Relaxed structures from a DFT study of C on N's site next to Ge on Al's site in AlN (P63mc)

They can include metastable forms, forms that only their symmetry keeps from distorting, and reference structures, such as a clean host or a free molecule. Many lattices were held, and may come from another functional. Learned potentials proposed many of the starting structures, and made any amorphous part.

A supercell with the defect (79 Al, 1 C, 1 Ge and 79 N atoms), relaxed in r2SCAN:
160
Lattice="-12.4285 0 0 6.2142 -5.3817 9.9579 -1.5536 13.4542 0" pbc="T T T"
Al -12.427 1.795 0.006
Al -9.321 1.795 0.003
Al -6.217 1.796 0.004
Al -3.108 1.797 0.007
Al -7.771 4.484 0
Al -4.66 4.484 0.002
Al -1.552 4.485 0.002
Al -6.214 7.173 -0.001
Al -3.105 7.171 0.002
Al -10.877 9.864 -0.001
Al -7.77 9.865 0
Al -1.552 9.863 0.006
Al -12.428 12.558 0.007
Al -9.323 12.557 0.004
Al -3.11 12.556 0.002
N -10.875 -0.9 1.903
N -7.769 -0.899 1.902
N -4.659 -0.897 1.894
N -1.555 -0.898 1.899
N -9.322 1.791 1.9
N -6.217 1.795 1.903
N -3.106 1.795 1.903
N 0 1.79 1.901
N -10.877 4.47 1.872
N -7.771 4.486 1.904
N -4.661 4.483 1.901
N -1.552 4.484 1.901
N -9.311 7.181 1.868
N -6.213 7.174 1.901
N -3.109 7.174 1.9
N -0.013 7.18 1.871
N -10.875 9.862 1.903
N -7.768 9.866 1.901
N -4.661 9.868 1.893
N -1.554 9.867 1.901
Al -10.875 0.895 2.492
Al -7.77 0.896 2.491
Al -4.66 0.898 2.486
Al -1.553 0.896 2.491
Al -9.331 3.588 2.493
Al -6.216 3.589 2.489
Al -3.104 3.59 2.493
Al 0.005 3.588 2.492
Al -10.878 6.276 2.466
Al -7.774 6.283 2.464
Al -4.659 6.278 2.488
Al -1.549 6.282 2.491
Al -9.32 8.962 2.464
Al -6.211 8.97 2.483
Al -3.108 8.969 2.486
Al -0.004 8.96 2.494
Al -10.875 11.656 2.49
Al -7.766 11.662 2.484
Al -4.661 11.66 2.487
Al -1.555 11.659 2.491
N -9.317 -1.802 4.39
N -6.211 -1.794 4.385
N -3.109 -1.792 4.387
N -0.005 -1.788 4.39
N -7.763 0.888 4.389
N -4.661 0.901 4.387
N -1.558 0.893 4.389
N 1.554 0.887 4.391
N -9.311 3.558 4.392
N -6.217 3.595 4.389
N -3.107 3.591 4.392
N -0.007 3.566 4.391
N -7.75 6.294 4.391
N -4.666 6.28 4.388
N -1.574 6.283 4.39
C 1.559 6.281 4.404
N -9.298 8.979 4.392
N -6.209 8.973 4.387
N -3.112 8.972 4.389
N -0.019 8.992 4.394
Al -7.765 -0.902 4.977
Al -4.659 -0.892 4.975
Al -1.557 -0.895 4.978
Al 1.553 -0.903 4.979
Al -9.318 1.778 4.981
Al -6.216 1.795 4.974
Al -3.106 1.797 4.976
Al -0.003 1.784 4.98
Al -7.778 4.469 4.981
Al -4.659 4.487 4.978
Al -1.545 4.488 4.978
Al 1.555 4.454 4.996
Ge -9.348 7.16 4.98
Al -6.192 7.19 4.988
Al -3.112 7.177 4.98
Al -0.025 7.191 4.996
Al -7.742 9.88 4.985
Al -4.657 9.871 4.978
Al -1.564 9.876 4.982
Al 1.535 9.864 4.983
N -6.209 -3.586 6.878
N -3.108 -3.588 6.877
N -0.005 -3.583 6.883
N 3.109 -3.593 6.88
N -7.767 -0.903 6.875
N -4.661 -0.897 6.874
N -1.555 -0.899 6.876
N 1.554 -0.902 6.88
N -6.216 1.794 6.873
N -3.107 1.795 6.876
N -0.001 1.785 6.88
N 3.109 1.785 6.88
N -7.771 4.488 6.877
N -4.662 4.487 6.876
N -1.551 4.486 6.881
N 1.555 4.456 6.908
N -9.296 7.19 6.898
N -6.211 7.178 6.882
N -3.113 7.177 6.881
N -0.022 7.19 6.909
Al 1.533 6.266 7.44
Al -6.213 -1.79 7.467
Al -3.107 -1.794 7.465
Al -0.003 -1.792 7.472
Al 3.107 -1.794 7.47
Al -7.767 0.891 7.465
Al -4.661 0.898 7.461
Al -1.554 0.894 7.465
Al 1.554 0.893 7.47
Al -6.214 3.588 7.464
Al -3.106 3.59 7.463
Al -0.004 3.578 7.476
Al 3.109 3.576 7.478
Al -7.745 6.27 7.485
Al -4.658 6.278 7.473
Al -1.562 6.279 7.477
Al -6.21 8.972 7.475
Al -3.108 8.97 7.472
Al -0.008 8.975 7.48
Al 3.113 8.993 7.485
N -4.661 -4.485 9.371
N -1.554 -4.485 9.371
N 1.553 -4.477 9.377
N 4.661 -4.484 9.373
N -6.217 -1.798 9.361
N -3.105 -1.796 9.362
N -0.001 -1.792 9.372
N 3.108 -1.794 9.369
N -4.662 0.896 9.357
N -1.552 0.894 9.363
N 1.554 0.895 9.37
N 4.658 0.892 9.36
N -6.215 3.592 9.36
N -3.109 3.592 9.362
N -0.004 3.585 9.375
N 3.113 3.584 9.375
N -7.767 6.279 9.373
N -4.663 6.279 9.372
N -1.558 6.277 9.376
N 1.558 6.281 9.351
Al -4.662 -0.901 9.946
Al -6.219 1.794 9.945
Al -3.107 1.794 9.938
Al 1.555 4.485 9.947
Al 0.002 7.176 9.948

A supercell with the defect (80 Al, 1 C and 79 N atoms, charge -1), relaxed in r2SCAN:
160
Lattice="-12.4285 0 0 6.2142 -5.3817 9.9579 -1.5536 13.4542 0" pbc="T T T"
Al -12.427 1.797 0.003
Al -9.322 1.796 0.003
Al -6.216 1.796 0.003
Al -3.106 1.798 0.002
Al -7.773 4.487 0.004
Al -4.661 4.485 0.003
Al -1.55 4.486 0.003
Al -6.218 7.172 0.002
Al -3.104 7.172 0.002
Al -10.875 9.861 0.002
Al -7.772 9.862 0.002
Al -1.549 9.862 0.002
Al -12.428 12.556 0.004
Al -9.323 12.555 0.004
N -10.873 -0.899 1.902
N -7.769 -0.899 1.902
N -4.659 -0.896 1.889
N -1.555 -0.898 1.888
N -9.321 1.791 1.899
N -6.217 1.795 1.902
N -3.106 1.797 1.901
N 0.002 1.791 1.899
N -10.874 4.47 1.869
N -7.771 4.485 1.902
N -4.661 4.484 1.902
N -1.55 4.485 1.901
N -9.309 7.182 1.869
N -6.213 7.173 1.898
N -3.108 7.173 1.898
N -0.011 7.181 1.868
N -10.875 9.861 1.901
N -7.768 9.866 1.899
N -4.661 9.866 1.889
N -1.553 9.865 1.899
Al -10.874 0.896 2.491
Al -7.77 0.895 2.491
Al -4.66 0.897 2.483
Al -1.552 0.895 2.483
Al -9.331 3.592 2.499
Al -6.219 3.591 2.494
Al -3.103 3.592 2.493
Al 0.011 3.592 2.498
Al -10.875 6.278 2.516
Al -7.777 6.285 2.498
Al -4.661 6.28 2.492
Al -1.544 6.284 2.498
Al -9.321 8.957 2.498
Al -6.214 8.968 2.484
Al -3.108 8.968 2.484
Al -0.001 8.957 2.499
Al -10.875 11.652 2.493
Al -7.765 11.658 2.484
Al -4.661 11.659 2.478
Al -1.556 11.658 2.484
N -9.321 -1.8 4.392
N -6.205 -1.787 4.384
N -3.109 -1.793 4.381
N -0.007 -1.787 4.386
N -7.763 0.885 4.389
N -4.66 0.901 4.384
N -1.56 0.889 4.384
N 1.554 0.885 4.391
N -9.31 3.551 4.393
N -6.215 3.589 4.391
N -3.106 3.591 4.391
N -0.012 3.552 4.392
N -7.735 6.285 4.393
N -4.661 6.281 4.39
N -1.586 6.286 4.393
C 1.554 6.277 4.423
N -9.298 8.996 4.393
N -6.208 8.974 4.387
N -3.114 8.975 4.388
N -0.023 8.996 4.394
Al -7.766 -0.906 4.974
Al -4.658 -0.892 4.972
Al -1.558 -0.898 4.974
Al 1.553 -0.906 4.978
Al -9.318 1.78 4.981
Al -6.216 1.795 4.973
Al -3.105 1.798 4.971
Al -0.004 1.781 4.978
Al -7.782 4.492 4.974
Al -4.661 4.489 4.975
Al -1.54 4.493 4.974
Al 1.554 4.478 4.989
Al -9.317 7.177 4.989
Al -6.207 7.178 4.981
Al -3.114 7.179 4.981
Al -0.004 7.178 4.99
Al 1.554 9.848 4.977
Al -7.759 9.874 4.978
Al -4.662 9.869 4.976
Al -1.562 9.874 4.98
N -6.206 -3.582 6.88
N -3.107 -3.587 6.877
N -0.008 -3.58 6.883
N 3.108 -3.59 6.883
N -7.766 -0.902 6.874
N -4.658 -0.895 6.871
N -1.556 -0.899 6.873
N 1.553 -0.902 6.88
N -6.215 1.792 6.872
N -3.106 1.794 6.871
N -0.003 1.782 6.88
N 3.11 1.781 6.881
N 1.554 4.447 6.912
N -7.769 4.484 6.879
N -4.661 4.486 6.875
N -1.552 4.485 6.879
N -9.291 7.193 6.912
N -6.207 7.177 6.884
N -3.115 7.178 6.884
N -0.03 7.193 6.913
Al 1.554 6.277 7.4
Al -6.211 -1.793 7.465
Al -3.107 -1.794 7.464
Al -0.004 -1.791 7.471
Al 3.108 -1.797 7.467
Al -7.766 0.891 7.464
Al -4.66 0.899 7.46
Al -1.556 0.894 7.465
Al 1.553 0.893 7.469
Al -6.216 3.589 7.461
Al -3.106 3.59 7.46
Al -0.002 3.579 7.472
Al 3.109 3.578 7.473
Al -7.762 6.279 7.474
Al -4.661 6.278 7.472
Al -1.559 6.28 7.474
Al -6.213 8.97 7.47
Al -3.109 8.97 7.471
Al -0.006 8.974 7.474
Al 3.114 8.973 7.474
N 1.553 6.278 9.343
N -4.66 -4.485 9.37
N -1.555 -4.485 9.371
N 1.552 -4.475 9.377
N 4.662 -4.476 9.375
N -6.215 -1.794 9.36
N -3.104 -1.796 9.359
N -0.002 -1.791 9.371
N 3.108 -1.79 9.369
N -4.66 0.896 9.352
N -1.553 0.893 9.359
N 1.553 0.896 9.369
N 4.66 0.893 9.359
N -6.212 3.589 9.357
N -3.109 3.589 9.357
N -0.007 3.581 9.373
N 3.114 3.582 9.373
N -7.761 6.274 9.375
N -4.661 6.276 9.372
N -1.561 6.275 9.376
Al -6.214 1.793 9.949
Al -3.107 1.794 9.949
Al 1.553 4.487 9.938
Al 0.004 7.173 9.938
Al 3.103 7.172 9.938
Al -4.66 -0.897 9.951
